Relaxed structures from a DFT study of an adlayer of Me-amd on Al/Ni-terminated NiAl(110)

They can include metastable forms and reference structures, such as a clean host or a free molecule. Learned potentials proposed many of the starting structures, and made any amorphous part.

A slab (Al32C4H9N2Ni32), relaxed in rev-vdW-DF2 with the first 32 atoms held:
79
Lattice="9.9787 0 0 -3.3262 9.408 0 0 0 27.5" pbc="T T F"
Ni 0 0 6
Al 2.495 0 6
Ni 4.989 0 6
Al 7.484 0 6
Al -0.832 2.352 6
Ni 1.663 2.352 6
Al 4.158 2.352 6
Ni 6.652 2.352 6
Ni -1.663 4.704 6
Al 0.832 4.704 6
Ni 3.326 4.704 6
Al 5.821 4.704 6
Al -2.495 7.056 6
Ni 0 7.056 6
Al 2.495 7.056 6
Ni 4.989 7.056 6
Al 0.832 1.176 8.037
Ni 3.326 1.176 8.037
Al 5.821 1.176 8.037
Ni 8.316 1.176 8.037
Ni 0 3.528 8.037
Al 2.495 3.528 8.037
Ni 4.989 3.528 8.037
Al 7.484 3.528 8.037
Al -0.832 5.88 8.037
Ni 1.663 5.88 8.037
Al 4.158 5.88 8.037
Ni 6.653 5.88 8.037
Ni -1.663 8.232 8.037
Al 0.832 8.232 8.037
Ni 3.326 8.232 8.037
Al 5.821 8.232 8.037
Ni 5.009 0.001 10.014
Al 9.145 2.346 10.043
Al 4.16 2.358 10.043
Ni 6.652 2.352 10.024
Ni 8.296 4.703 10.013
Al 7.478 7.046 10.031
Ni 0 7.056 10.004
Al 2.501 7.066 10.03
Ni 4.989 7.056 10.015
Ni 0.02 0.016 10.062
Al 2.5 0.005 10.059
Al 7.493 0.002 10.052
Al 0.826 4.7 10.059
Ni 3.306 4.689 10.062
Al 5.812 4.702 10.052
Ni 1.663 2.352 10.161
Ni 3.381 1.186 11.936
Ni -0.056 3.519 11.935
Ni 1.681 5.924 11.93
Ni -1.68 8.189 11.931
Ni 8.327 1.181 11.974
Ni 4.977 3.522 11.974
Ni 6.656 5.879 11.969
Ni 3.323 8.232 11.969
Al -0.823 5.875 12.129
Al 4.174 5.885 12.123
Al 0.823 8.238 12.131
Al 5.805 8.226 12.122
Al 5.836 1.176 12.164
Al 7.469 3.528 12.164
Al 0.855 1.171 12.38
Al 2.473 3.531 12.38
N 1.274 1.255 14.301
N 2.015 3.459 14.292
H 2.324 5.531 14.348
H -2.289 8.584 14.339
C 1.628 2.364 14.959
C 1.091 0.012 15.055
C 2.188 4.697 15.054
H 0.155 0.009 15.64
H 3.077 4.662 15.708
H 1.303 4.937 15.665
H -1.383 9.21 15.721
C 1.574 2.423 16.465
H 0.786 3.128 16.775
H 1.353 1.455 16.917
H 2.521 2.799 16.877

A slab (Al32C4H9N2Ni32), relaxed in rev-vdW-DF2 with the first 32 atoms held:
79
Lattice="9.9787 0 0 -3.3262 9.408 0 0 0 27.5" pbc="T T F"
Ni 0 0 6
Al 2.495 0 6
Ni 4.989 0 6
Al 7.484 0 6
Al -0.832 2.352 6
Ni 1.663 2.352 6
Al 4.158 2.352 6
Ni 6.652 2.352 6
Ni -1.663 4.704 6
Al 0.832 4.704 6
Ni 3.326 4.704 6
Al 5.821 4.704 6
Al -2.495 7.056 6
Ni 0 7.056 6
Al 2.495 7.056 6
Ni 4.989 7.056 6
Al 0.832 1.176 8.037
Ni 3.326 1.176 8.037
Al 5.821 1.176 8.037
Ni 8.316 1.176 8.037
Ni 0 3.528 8.037
Al 2.495 3.528 8.037
Ni 4.989 3.528 8.037
Al 7.484 3.528 8.037
Al -0.832 5.88 8.037
Ni 1.663 5.88 8.037
Al 4.158 5.88 8.037
Ni 6.653 5.88 8.037
Ni -1.663 8.232 8.037
Al 0.832 8.232 8.037
Ni 3.326 8.232 8.037
Al 5.821 8.232 8.037
Al 2.496 0.006 10.043
Ni 4.989 0.001 10.024
Ni 6.633 2.352 10.014
Ni -1.664 4.704 10.005
Al 0.837 4.714 10.031
Ni 3.326 4.704 10.015
Al 5.815 4.695 10.031
Ni 0.019 7.057 10.014
Al 4.155 9.403 10.043
Ni 1.643 2.336 10.063
Al 9.142 2.347 10.059
Al 4.149 2.351 10.052
Al -2.49 7.06 10.057
Al 2.502 7.059 10.052
Ni 5.009 7.073 10.061
Ni 6.651 9.407 10.161
Ni 8.259 1.166 11.937
Ni 0.017 3.571 11.932
Ni 6.636 5.842 11.931
Ni -1.611 8.238 11.933
Ni 3.315 1.172 11.973
Ni 4.992 3.529 11.969
Ni 1.659 5.881 11.969
Ni 3.337 8.238 11.973
Al 2.509 3.534 12.124
Al 7.491 3.524 12.131
Al -0.84 5.886 12.132
Al 4.141 5.875 12.119
Al 5.806 1.177 12.164
Al 0.845 8.233 12.163
Al 0.808 1.179 12.376
Al 5.84 8.228 12.389
N 0.392 1.096 14.294
H 0.531 3.184 14.337
N 6.271 8.309 14.307
H 5.757 6.279 14.395
C 0.562 2.341 15.048
C -3.288 9.398 14.961
C 6.053 7.086 15.082
H 1.534 2.387 15.57
H 6.973 6.745 15.587
H -0.252 2.503 15.771
H 5.253 7.206 15.831
C -3.219 9.363 16.468
H -2.723 8.443 16.803
H 0.655 0.806 16.879
H 5.746 9.357 16.901

A slab (Al32C4H9N2Ni32), relaxed in rev-vdW-DF2 with the first 32 atoms held:
79
Lattice="9.9787 0 0 -3.3262 9.408 0 0 0 27.5" pbc="T T F"
Ni 0 0 6
Al 2.495 0 6
Ni 4.989 0 6
Al 7.484 0 6
Al -0.832 2.352 6
Ni 1.663 2.352 6
Al 4.158 2.352 6
Ni 6.652 2.352 6
Ni -1.663 4.704 6
Al 0.832 4.704 6
Ni 3.326 4.704 6
Al 5.821 4.704 6
Al -2.495 7.056 6
Ni 0 7.056 6
Al 2.495 7.056 6
Ni 4.989 7.056 6
Al 0.832 1.176 8.037
Ni 3.326 1.176 8.037
Al 5.821 1.176 8.037
Ni 8.316 1.176 8.037
Ni 0 3.528 8.037
Al 2.495 3.528 8.037
Ni 4.989 3.528 8.037
Al 7.484 3.528 8.037
Al -0.832 5.88 8.037
Ni 1.663 5.88 8.037
Al 4.158 5.88 8.037
Ni 6.653 5.88 8.037
Ni -1.663 8.232 8.037
Al 0.832 8.232 8.037
Ni 3.326 8.232 8.037
Al 5.821 8.232 8.037
Al 9.141 2.342 10.031
Ni 1.663 2.352 10.005
Al 4.164 2.362 10.03
Ni 6.653 2.352 10.015
Ni 3.345 4.705 10.013
Al 2.497 7.062 10.043
Ni 4.99 7.056 10.024
Al 7.482 7.05 10.043
Ni 6.633 9.407 10.014
Ni -1.644 4.72 10.061
Al 0.837 4.708 10.058
Al 5.829 4.706 10.052
Al -0.837 9.403 10.06
Ni 1.643 9.393 10.062
Al 4.149 9.406 10.052
Ni -0.001 7.055 10.161
Ni 3.344 1.22 11.931
Ni -0.017 3.487 11.93
Ni 1.717 5.888 11.934
Ni -1.719 8.221 11.937
Ni 8.319 1.176 11.969
Ni 4.986 3.529 11.969
Ni 6.664 5.886 11.974
Ni 3.315 8.228 11.974
Al 0.84 1.171 12.13
Al 5.836 1.182 12.124
Al 2.486 3.534 12.13
Al 7.468 3.523 12.121
Al 4.172 5.88 12.163
Al 5.806 8.232 12.165
Al -0.811 5.876 12.386
Al 0.809 8.236 12.376
H 3.865 0.834 14.331
N -0.365 5.953 14.3
N 0.387 8.155 14.295
H -0.811 3.907 14.379
C 0.041 7.046 14.959
C 0.55 9.402 15.046
C -0.556 4.723 15.071
H 4.837 0.036 15.588
H 0.364 4.414 15.595
H 3.048 0.165 15.751
H -1.374 4.816 15.805
C 0.108 7 16.465
H 0.712 6.139 16.785
H -0.897 6.861 16.894
H 0.549 7.901 16.894

A slab (Al32C4H9N2Ni32), relaxed in rev-vdW-DF2 with the first 32 atoms held:
79
Lattice="9.9787 0 0 -3.3262 9.408 0 0 0 27.5" pbc="T T F"
Ni 0 0 6
Al 2.495 0 6
Ni 4.989 0 6
Al 7.484 0 6
Al -0.832 2.352 6
Ni 1.663 2.352 6
Al 4.158 2.352 6
Ni 6.652 2.352 6
Ni -1.663 4.704 6
Al 0.832 4.704 6
Ni 3.326 4.704 6
Al 5.821 4.704 6
Al -2.495 7.056 6
Ni 0 7.056 6
Al 2.495 7.056 6
Ni 4.989 7.056 6
Al 0.832 1.176 8.037
Ni 3.326 1.176 8.037
Al 5.821 1.176 8.037
Ni 8.316 1.176 8.037
Ni 0 3.528 8.037
Al 2.495 3.528 8.037
Ni 4.989 3.528 8.037
Al 7.484 3.528 8.037
Al -0.832 5.88 8.037
Ni 1.663 5.88 8.037
Al 4.158 5.88 8.037
Ni 6.653 5.88 8.037
Ni -1.663 8.232 8.037
Al 0.832 8.232 8.037
Ni 3.326 8.232 8.037
Al 5.821 8.232 8.037
Ni 6.653 2.352 10.005
Ni -1.669 4.723 10.014
Al 0.836 4.708 10.043
Al 5.828 4.713 10.031
Ni 0 7.055 10.024
Ni 4.989 7.056 10.015
Al -0.836 9.404 10.043
Ni 1.669 9.39 10.013
Al 4.151 9.399 10.031
Ni 0.008 0.024 10.062
Al 4.156 2.346 10.057
Al -0.829 2.359 10.059
Ni 3.317 4.68 10.061
Al 2.495 7.047 10.052
Al -2.496 7.064 10.052
Ni 1.665 2.353 10.161
Ni 3.338 1.124 11.933
Ni 8.281 1.146 11.932
Ni -0.008 3.584 11.937
Ni 5.021 3.557 11.931
Ni 1.661 5.867 11.974
Ni 6.653 5.877 11.969
Ni -1.663 8.243 11.973
Ni 3.324 8.235 11.969
Al 5.813 1.182 12.131
Al 7.491 3.522 12.131
Al 4.157 5.896 12.12
Al 5.82 8.215 12.124
Al -0.837 5.894 12.164
Al 0.836 8.219 12.163
Al 0.82 1.196 12.375
Al 2.505 3.51 12.389
H 8.823 0.779 14.339
N 0.765 1.609 14.295
N 2.581 3.064 14.304
H 4.335 4.207 14.388
C -0.35 1.03 15.049
C 1.695 2.304 14.96
C 3.671 3.664 15.076
H 9.913 0.098 15.569
H 4.293 2.904 15.578
H 9.205 1.741 15.774
H 3.3 4.381 15.829
C 1.769 2.239 16.466
H 2.797 2.011 16.781
H 1.109 1.475 16.883
H 1.506 3.212 16.91

A slab (Al32C4H9N2Ni32), relaxed in rev-vdW-DF2 with the first 32 atoms held:
79
Lattice="9.9787 0 0 -3.3262 9.408 0 0 0 27.5" pbc="T T F"
Ni 0 0 6
Al 2.495 0 6
Ni 4.989 0 6
Al 7.484 0 6
Al -0.832 2.352 6
Ni 1.663 2.352 6
Al 4.158 2.352 6
Ni 6.652 2.352 6
Ni -1.663 4.704 6
Al 0.832 4.704 6
Ni 3.326 4.704 6
Al 5.821 4.704 6
Al -2.495 7.056 6
Ni 0 7.056 6
Al 2.495 7.056 6
Ni 4.989 7.056 6
Al 0.832 1.176 8.037
Ni 3.326 1.176 8.037
Al 5.821 1.176 8.037
Ni 8.316 1.176 8.037
Ni 0 3.528 8.037
Al 2.495 3.528 8.037
Ni 4.989 3.528 8.037
Al 7.484 3.528 8.037
Al -0.832 5.88 8.037
Ni 1.663 5.88 8.037
Al 4.158 5.88 8.037
Ni 6.653 5.88 8.037
Ni -1.663 8.232 8.037
Al 0.832 8.232 8.037
Ni 3.326 8.232 8.037
Al 5.821 8.232 8.037
Ni 4.99 -0.001 10.005
Al -0.826 2.356 10.043
Al 4.165 2.361 10.03
Ni 6.647 2.37 10.013
Ni -1.663 4.704 10.024
Ni 3.327 4.704 10.015
Ni 0.006 7.037 10.014
Al 2.488 7.047 10.031
Al 7.48 7.052 10.043
Al 7.486 0.006 10.058
Ni 1.656 2.328 10.062
Al 0.833 4.695 10.052
Al 5.821 4.712 10.052
Ni 4.998 7.08 10.061
Al -0.834 9.401 10.06
Ni 6.652 9.407 10.161
Ni 3.362 1.207 11.931
Ni 8.305 1.229 11.934
Ni -1.654 8.175 11.937
Ni 3.294 8.201 11.93
Ni 0 3.515 11.974
Ni 4.992 3.525 11.969
Ni 1.663 5.883 11.969
Ni 6.655 5.893 11.974
Al 5.83 1.169 12.13
Al 2.496 3.544 12.124
Al 4.159 5.863 12.121
Al 0.824 8.238 12.13
Al 7.48 3.541 12.163
Al -0.826 5.866 12.164
Al 0.844 1.155 12.376
Al 5.81 8.249 12.385
N 0.907 0.731 14.294
H 2.826 1.566 14.332
N 5.734 8.697 14.3
H 3.955 7.591 14.377
C 9.955 0.035 14.959
C 2.029 1.3 15.046
C 4.638 8.106 15.07
H 1.748 2.221 15.586
H 4.038 8.87 15.593
H 2.463 0.576 15.753
H 4.998 7.367 15.805
C 9.888 0.084 16.465
H 8.874 0.366 16.783
H 0.61 0.804 16.892
H 6.768 8.5 16.895

A slab (Al32C8H18N4Ni32), relaxed in rev-vdW-DF2 with the first 32 atoms held:
94
Lattice="9.9787 0 0 -3.3262 9.408 0 0 0 27.5" pbc="T T F"
Ni 0 0 6
Al 2.495 0 6
Ni 4.989 0 6
Al 7.484 0 6
Al -0.832 2.352 6
Ni 1.663 2.352 6
Al 4.158 2.352 6
Ni 6.652 2.352 6
Ni -1.663 4.704 6
Al 0.832 4.704 6
Ni 3.326 4.704 6
Al 5.821 4.704 6
Al -2.495 7.056 6
Ni 0 7.056 6
Al 2.495 7.056 6
Ni 4.989 7.056 6
Al 0.832 1.176 8.037
Ni 3.326 1.176 8.037
Al 5.821 1.176 8.037
Ni 8.316 1.176 8.037
Ni 0 3.528 8.037
Al 2.495 3.528 8.037
Ni 4.989 3.528 8.037
Al 7.484 3.528 8.037
Al -0.832 5.88 8.037
Ni 1.663 5.88 8.037
Al 4.158 5.88 8.037
Ni 6.653 5.88 8.037
Ni -1.663 8.232 8.037
Al 0.832 8.232 8.037
Ni 3.326 8.232 8.037
Al 5.821 8.232 8.037
Al 2.494 0.001 10.041
Al 7.485 0.004 10.041
Ni 1.638 2.34 10.044
Ni 6.628 2.342 10.044
Al -0.831 2.358 10.029
Al 4.159 2.361 10.026
Ni -1.663 4.702 10.007
Al 0.83 4.703 10.039
Ni 3.326 4.705 10.004
Al 5.821 4.706 10.038
Al 2.491 7.047 10.023
Al 7.481 7.047 10.026
Ni 0.023 7.067 10.044
Ni 5.011 7.069 10.044
Ni 0 0.002 10.133
Ni 4.989 0.003 10.128
Ni 3.313 1.218 11.896
Ni 8.298 1.216 11.906
Ni 4.985 3.522 11.947
Ni 1.665 5.891 11.948
Ni -1.652 8.191 11.894
Ni 3.334 8.194 11.889
Ni -0.004 3.515 11.954
Ni 6.654 5.889 11.952
Al 7.483 3.549 12.111
Al 2.492 3.553 12.109
Al -0.83 5.857 12.112
Al 4.159 5.859 12.113
Al 0.825 1.159 12.388
Al 5.81 1.161 12.392
Al 0.834 8.254 12.373
Al 5.822 8.252 12.366
N 0.824 0.825 14.343
N 0.91 8.505 14.334
N 5.864 8.544 14.321
N 5.735 0.891 14.355
H 4.108 7.414 14.45
H 2.274 2.331 14.456
H 6.832 2.666 14.52
H -0.762 7.257 14.483
C -3.272 9.345 14.985
C 1.712 9.351 14.994
C 1.716 1.671 15.135
C 0.068 7.601 15.12
C 4.949 7.708 15.099
C 6.516 1.83 15.159
H 0.616 6.705 15.463
H 5.431 6.779 15.456
H 7.438 1.375 15.566
H 2.473 1.087 15.686
H 1.164 2.312 15.845
H 5.929 2.263 15.986
H -0.383 8.1 15.993
H 4.523 8.242 15.961
C -3.206 9.236 16.493
C 1.83 9.221 16.499
H 1.757 8.171 16.806
H 6.675 8.191 16.814
H 1.058 0.224 16.892
H 6.107 0.211 16.864
H 4.35 0.366 17.011
H 9.277 0.396 16.961

A slab (Al32C8H18N4Ni32), relaxed in rev-vdW-DF2 with the first 32 atoms held:
94
Lattice="9.9787 0 0 -3.3262 9.408 0 0 0 27.5" pbc="T T F"
Ni 0 0 6
Al 2.495 0 6
Ni 4.989 0 6
Al 7.484 0 6
Al -0.832 2.352 6
Ni 1.663 2.352 6
Al 4.158 2.352 6
Ni 6.652 2.352 6
Ni -1.663 4.704 6
Al 0.832 4.704 6
Ni 3.326 4.704 6
Al 5.821 4.704 6
Al -2.495 7.056 6
Ni 0 7.056 6
Al 2.495 7.056 6
Ni 4.989 7.056 6
Al 0.832 1.176 8.037
Ni 3.326 1.176 8.037
Al 5.821 1.176 8.037
Ni 8.316 1.176 8.037
Ni 0 3.528 8.037
Al 2.495 3.528 8.037
Ni 4.989 3.528 8.037
Al 7.484 3.528 8.037
Al -0.832 5.88 8.037
Ni 1.663 5.88 8.037
Al 4.158 5.88 8.037
Ni 6.653 5.88 8.037
Ni -1.663 8.232 8.037
Al 0.832 8.232 8.037
Ni 3.326 8.232 8.037
Al 5.821 8.232 8.037
Al 2.494 0 10.038
Al 7.483 0 10.044
Ni 1.639 2.341 10.043
Ni 6.628 2.341 10.046
Al -0.83 2.364 10.023
Al 4.159 2.358 10.029
Ni -1.664 4.707 10.005
Al 0.831 4.705 10.038
Ni 3.326 4.702 10.005
Al 5.821 4.704 10.04
Al 2.492 7.045 10.023
Ni 0.023 7.068 10.043
Ni 5.013 7.068 10.046
Al 7.482 7.051 10.028
Ni 0.001 0.004 10.13
Ni 1.66 9.405 10.131
Ni 3.305 1.208 11.9
Ni 8.31 1.226 11.893
Ni -0.004 3.521 11.948
Ni 1.667 5.889 11.949
Ni -1.646 8.201 11.899
Ni 3.33 8.183 11.893
Ni 4.987 3.516 11.952
Ni 6.654 5.893 11.952
Al 2.494 3.546 12.109
Al 7.481 3.555 12.113
Al -0.831 5.862 12.109
Al 4.16 5.854 12.113
Al 0.825 1.162 12.396
Al 5.816 1.153 12.366
Al 0.836 8.246 12.394
Al 5.824 8.255 12.367
N 5.79 0.863 14.322
N 5.848 8.544 14.323
N 0.747 0.884 14.358
H 7.52 2.034 14.441
H 4.124 7.364 14.44
N 0.896 8.538 14.355
H 1.995 2.558 14.508
H -0.418 6.915 14.498
C 4.976 0.036 14.991
C 6.654 9.379 14.993
C 6.695 1.713 15.097
C 4.946 7.691 15.097
C 1.551 1.799 15.167
C 0.066 7.645 15.161
H 6.196 2.624 15.476
H 5.449 6.783 15.479
H 2.391 1.291 15.675
H -0.747 8.179 15.684
H 7.149 1.176 15.945
H 0.946 2.334 15.918
H 0.657 7.075 15.899
H 4.486 8.226 15.943
C 4.917 0.133 16.501
C -3.269 9.284 16.503
H 5.047 1.17 16.834
H 6.588 8.246 16.836
H 1.006 0.255 16.897
H 0.64 9.17 16.894
H 9.229 0.471 16.964
H 2.392 8.939 16.963

A slab (Al32C8H18N4Ni32), relaxed in rev-vdW-DF2 with the first 32 atoms held:
94
Lattice="9.9787 0 0 -3.3262 9.408 0 0 0 27.5" pbc="T T F"
Ni 0 0 6
Al 2.495 0 6
Ni 4.989 0 6
Al 7.484 0 6
Al -0.832 2.352 6
Ni 1.663 2.352 6
Al 4.158 2.352 6
Ni 6.652 2.352 6
Ni -1.663 4.704 6
Al 0.832 4.704 6
Ni 3.326 4.704 6
Al 5.821 4.704 6
Al -2.495 7.056 6
Ni 0 7.056 6
Al 2.495 7.056 6
Ni 4.989 7.056 6
Al 0.832 1.176 8.037
Ni 3.326 1.176 8.037
Al 5.821 1.176 8.037
Ni 8.316 1.176 8.037
Ni 0 3.528 8.037
Al 2.495 3.528 8.037
Ni 4.989 3.528 8.037
Al 7.484 3.528 8.037
Al -0.832 5.88 8.037
Ni 1.663 5.88 8.037
Al 4.158 5.88 8.037
Ni 6.653 5.88 8.037
Ni -1.663 8.232 8.037
Al 0.832 8.232 8.037
Ni 3.326 8.232 8.037
Al 5.821 8.232 8.037
Ni 0.005 0.025 10.046
Al 2.497 0.002 10.043
Al 7.487 0.001 10.039
Al 9.143 2.349 10.032
Al 4.167 2.356 10.027
Ni 6.655 2.352 10.008
Ni -1.662 4.729 10.043
Al 0.829 4.702 10.039
Ni 3.322 4.678 10.044
Al 5.819 4.701 10.037
Al 7.474 7.049 10.021
Al 2.502 7.061 10.024
Ni 4.988 7.055 10.003
Ni 1.663 9.382 10.045
Ni 1.666 2.354 10.136
Ni -0.001 7.054 10.125
Ni 3.376 1.179 11.901
Ni -0.039 3.538 11.907
Ni 1.699 5.881 11.89
Ni 6.656 5.882 11.942
Ni -1.707 8.22 11.888
Ni 3.319 8.226 11.946
Ni 8.329 1.18 11.956
Ni 4.983 3.52 11.955
Al 5.846 1.181 12.113
Al 7.469 3.519 12.112
Al 4.179 5.884 12.108
Al 5.797 8.224 12.114
Al 0.851 1.186 12.361
Al 2.482 3.521 12.377
Al -0.821 5.895 12.395
Al 0.814 8.219 12.379
N 1.194 1.282 14.305
N 2.169 3.402 14.331
N 0.632 8.046 14.344
H 2.863 5.374 14.42
N -0.647 6.088 14.361
H -2.55 8.641 14.396
H 4.723 0.579 14.501
H 7.893 4.578 14.519
C 1.665 2.342 14.975
C 0.049 7.035 15.003
C 0.801 0.102 15.073
C 2.626 4.551 15.111
C 1.279 9.094 15.134
C -1.358 5.092 15.162
H 9.771 0.208 15.515
H 2.286 8.8 15.483
H -0.686 4.316 15.574
H 3.539 4.326 15.692
H 1.85 4.931 15.793
H -1.809 9.275 15.875
H -1.931 5.548 15.986
H 0.674 9.396 16.004
C 1.633 2.311 16.487
C 0.186 6.973 16.51
H 0.693 1.874 16.85
H 1.181 7.313 16.824
H 2.456 1.685 16.872
H 1.747 3.305 16.927
H 0.033 5.959 16.891
H -0.555 7.625 17.003

A slab (Al32C8H18N4Ni32), relaxed in rev-vdW-DF2 with the first 32 atoms held:
94
Lattice="9.9787 0 0 -3.3262 9.408 0 0 0 27.5" pbc="T T F"
Ni 0 0 6
Al 2.495 0 6
Ni 4.989 0 6
Al 7.484 0 6
Al -0.832 2.352 6
Ni 1.663 2.352 6
Al 4.158 2.352 6
Ni 6.652 2.352 6
Ni -1.663 4.704 6
Al 0.832 4.704 6
Ni 3.326 4.704 6
Al 5.821 4.704 6
Al -2.495 7.056 6
Ni 0 7.056 6
Al 2.495 7.056 6
Ni 4.989 7.056 6
Al 0.832 1.176 8.037
Ni 3.326 1.176 8.037
Al 5.821 1.176 8.037
Ni 8.316 1.176 8.037
Ni 0 3.528 8.037
Al 2.495 3.528 8.037
Ni 4.989 3.528 8.037
Al 7.484 3.528 8.037
Al -0.832 5.88 8.037
Ni 1.663 5.88 8.037
Al 4.158 5.88 8.037
Ni 6.653 5.88 8.037
Ni -1.663 8.232 8.037
Al 0.832 8.232 8.037
Ni 3.326 8.232 8.037
Al 5.821 8.232 8.037
Ni 0.021 0.015 10.046
Ni 5.012 0.011 10.044
Al 4.155 2.35 10.039
Al -0.832 2.356 10.044
Al 0.831 4.715 10.027
Ni 3.302 4.692 10.043
Al 5.822 4.713 10.024
Ni 8.29 4.696 10.045
Al -2.495 7.061 10.04
Ni -0.002 7.059 10.008
Al 2.492 7.054 10.038
Ni 4.988 7.056 10.003
Al -0.834 9.404 10.032
Al 4.154 9.398 10.022
Ni 1.662 2.356 10.136
Ni 6.65 2.351 10.126
Ni 3.346 1.144 11.908
Ni 8.317 1.132 11.89
Ni -0.015 3.577 11.901
Ni 4.974 3.564 11.89
Ni 6.647 5.873 11.946
Ni 3.326 8.24 11.943
Ni 1.656 5.873 11.954
Ni -1.665 8.249 11.957
Al -0.837 5.907 12.113
Al 4.153 5.903 12.108
Al 0.827 8.217 12.113
Al 5.821 8.209 12.116
Al 0.834 1.2 12.366
Al 5.829 1.194 12.397
Al 2.491 3.515 12.38
Al 7.476 3.509 12.377
N 0.803 1.565 14.31
N 2.469 3.198 14.336
N 7.371 3.286 14.342
H 8.993 0.479 14.396
N 5.938 1.437 14.363
H 4.087 4.52 14.428
H -1.013 4.631 14.5
H 1.625 9.008 14.524
C 1.636 2.372 14.981
C 6.603 2.408 15.002
C -0.181 0.801 15.078
C 3.384 4.028 15.118
C 8.152 4.24 15.129
C 5.217 0.451 15.167
H 7.549 5.104 15.466
H -3.071 9.301 15.532
H 4.272 0.849 15.581
H 2.856 4.819 15.68
H 3.996 3.437 15.817
H 9.326 1.404 15.87
H 5.833 0.049 15.988
H 8.624 3.772 16.008
C 1.603 2.347 16.493
C 6.493 2.526 16.508
H 6.492 3.579 16.817
H 1.49 1.321 16.867
H 5.579 2.058 16.886
H 2.503 2.781 16.936
H 0.743 2.929 16.864
H 7.345 2.036 17.008

A slab (Al32C12H27N6Ni32), relaxed in rev-vdW-DF2 with the first 32 atoms held:
109
Lattice="9.9787 0 0 -3.3262 9.408 0 0 0 27.5" pbc="T T F"
Ni 0 0 6
Al 2.495 0 6
Ni 4.989 0 6
Al 7.484 0 6
Al -0.832 2.352 6
Ni 1.663 2.352 6
Al 4.158 2.352 6
Ni 6.652 2.352 6
Ni -1.663 4.704 6
Al 0.832 4.704 6
Ni 3.326 4.704 6
Al 5.821 4.704 6
Al -2.495 7.056 6
Ni 0 7.056 6
Al 2.495 7.056 6
Ni 4.989 7.056 6
Al 0.832 1.176 8.037
Ni 3.326 1.176 8.037
Al 5.821 1.176 8.037
Ni 8.316 1.176 8.037
Ni 0 3.528 8.037
Al 2.495 3.528 8.037
Ni 4.989 3.528 8.037
Al 7.484 3.528 8.037
Al -0.832 5.88 8.037
Ni 1.663 5.88 8.037
Al 4.158 5.88 8.037
Ni 6.653 5.88 8.037
Ni -1.663 8.232 8.037
Al 0.832 8.232 8.037
Ni 3.326 8.232 8.037
Al 5.821 8.232 8.037
Ni 0.034 0.008 10.023
Al 2.509 0.005 9.98
Ni 5.034 0.019 10.018
Al 9.142 2.349 10.048
Al 4.159 2.354 10.009
Al 0.831 4.71 10.014
Ni 3.304 4.686 10.004
Ni -0.024 7.033 10.048
Ni 5.006 7.037 10.039
Al 2.498 7.064 10.013
Al 4.172 9.395 10.019
Ni 6.651 2.346 10.144
Ni 1.657 2.362 10.117
Al 5.839 4.711 10.082
Al 7.473 7.019 10.098
Ni 8.296 4.706 10.153
Ni 8.336 1.117 11.912
Ni 3.325 1.167 11.859
Ni 4.902 3.504 11.905
Ni -0.002 3.592 11.901
Ni 1.651 5.872 11.906
Ni 3.353 8.228 11.942
Ni -1.609 8.329 11.874
Al 4.091 5.867 12.038
Al 0.876 8.247 12.038
Al 5.832 8.234 12.071
Ni 6.643 5.829 12.159
Al 5.796 1.159 12.335
Al 7.469 3.449 12.339
Al -0.804 5.954 12.35
Al 0.834 1.199 12.367
Al 2.454 3.519 12.442
N 6.709 5.871 14.138
H -0.452 3.667 14.239
N 1.14 1.219 14.334
N 5.75 1.484 14.285
N 7.574 2.914 14.257
H 5.037 4.652 14.286
N -1.033 6.409 14.257
H 3.967 0.409 14.369
N 2.215 3.283 14.415
H 1.005 6.804 14.439
H 6.857 8.76 14.381
H 2.725 5.293 14.62
C 6.697 2.16 14.932
C 5.517 5.462 14.857
C 7.756 6.246 14.858
H 4.784 6.289 14.944
C 1.725 2.201 15.029
C 8.784 3.305 14.972
C 0.656 0.07 15.081
C 4.747 0.77 15.06
C 0.104 6.802 15.072
C 2.578 4.412 15.262
H -0.755 2.447 15.496
H -0.005 7.818 15.491
H -1.855 8.953 15.603
H 1.847 9.303 15.586
H -1.364 4.115 15.7
H -0.118 0.339 15.826
H 4.253 1.42 15.8
H 3.509 4.238 15.829
H 5.727 5.071 15.867
H 0.28 6.103 15.909
H 1.782 4.658 15.983
C 7.599 6.485 16.349
C 6.807 2.026 16.433
C 1.798 2.102 16.539
H 6.66 7.017 16.558
H 7.277 1.061 16.693
H -1.553 7.072 16.759
H 1.948 1.066 16.865
H 5.815 2.033 16.902
H 2.612 2.709 16.949
H 7.405 2.826 16.881
H 7.564 5.535 16.909
H 0.859 2.455 17
